Relaxed surfaces of YInNi4 (P63mc)

Miller indices refer to the conventional cell with roughly a = 4.9 Å, c = 8.1 Å. A slab's termination, or an adsorbate's site, needn't be the most stable one. Unless it was free, the lattice is the bulk crystal's, which may come from another functional.

A (10-10) slab (4 In, 16 Ni and 4 Y atoms), relaxed in RPBE:
24
Lattice="5.0548 0 0 0 8.229 0 0 0 22.596" pbc="T T F"
Y 0 4.626 7.601
In 0 7.877 7.561
Ni 2.527 6.204 7.749
Ni 1.236 2.013 8.52
Ni 3.819 2.013 8.52
Ni 2.527 4.062 9.012
Ni 2.527 8.193 9.127
Ni 1.251 6.132 9.794
Ni 3.804 6.132 9.794
In 0 3.628 10.532
Y 0 0.531 10.589
Ni 2.527 2.077 10.616
Y 2.527 4.646 12.008
Ni 0 6.192 11.98
In 2.527 7.743 12.064
Ni 1.277 2.018 12.802
Ni 3.778 2.018 12.802
Ni 0 4.079 13.469
Ni 0 8.177 13.584
Ni 1.291 6.127 14.076
Ni 3.764 6.127 14.076
Ni 0 2.089 14.848
Y 2.527 0.511 14.995
In 2.527 3.762 15.035

A (10-10) slab with N added as an adsorbate (4 In, 1 N, 16 Ni and 4 Y atoms), relaxed in RPBE with the first 12 atoms held:
25
Lattice="5.0548 0 0 0 8.229 0 0 0 22.596" pbc="T T F"
In 0 7.877 6.311
Y 0 4.626 6.351
Ni 2.527 6.204 6.499
Ni 1.236 2.013 7.27
Ni 3.819 2.013 7.27
Ni 2.527 4.062 7.762
Ni 2.527 8.193 7.877
Ni 1.251 6.132 8.544
Ni 3.804 6.132 8.544
Y 0 0.531 9.339
In 0 3.628 9.282
Ni 2.527 2.077 9.366
Y 2.527 4.672 10.734
Ni 5.054 6.261 10.716
In 2.526 7.798 10.937
Ni 1.282 2.04 11.544
Ni 3.768 2.035 11.549
Ni 5.052 4.109 12.078
Ni 5.053 8.123 12.458
Ni 1.291 6.062 12.813
Ni 3.758 6.066 12.812
Ni 5.049 2.236 13.626
In 2.528 3.741 13.722
Y 2.536 0.478 13.97
N 0.071 0.551 14.189

A (10-10) slab with N added as an adsorbate (4 In, 1 N, 16 Ni and 4 Y atoms), relaxed in RPBE with the first 12 atoms held:
25
Lattice="5.0548 0 0 0 8.229 0 0 0 22.596" pbc="T T F"
In 0 7.877 6.311
Y 0 4.626 6.351
Ni 2.527 6.204 6.499
Ni 1.236 2.013 7.27
Ni 3.819 2.013 7.27
Ni 2.527 4.062 7.762
Ni 2.527 8.193 7.877
Ni 1.251 6.132 8.544
Ni 3.804 6.132 8.544
Y 0 0.531 9.339
In 0 3.628 9.282
Ni 2.527 2.077 9.366
Ni 0 6.162 10.748
Y 2.527 4.646 10.76
In 2.527 7.763 10.824
Ni 1.275 1.99 11.539
Ni 3.779 1.991 11.539
Ni 0 4.053 12.147
Ni 0 8.182 12.284
Ni 1.241 6.089 12.939
Ni 3.814 6.089 12.939
Ni 0 2.103 13.58
In 2.525 3.648 13.812
Y 2.527 0.482 13.87
N 2.527 6.536 14.109
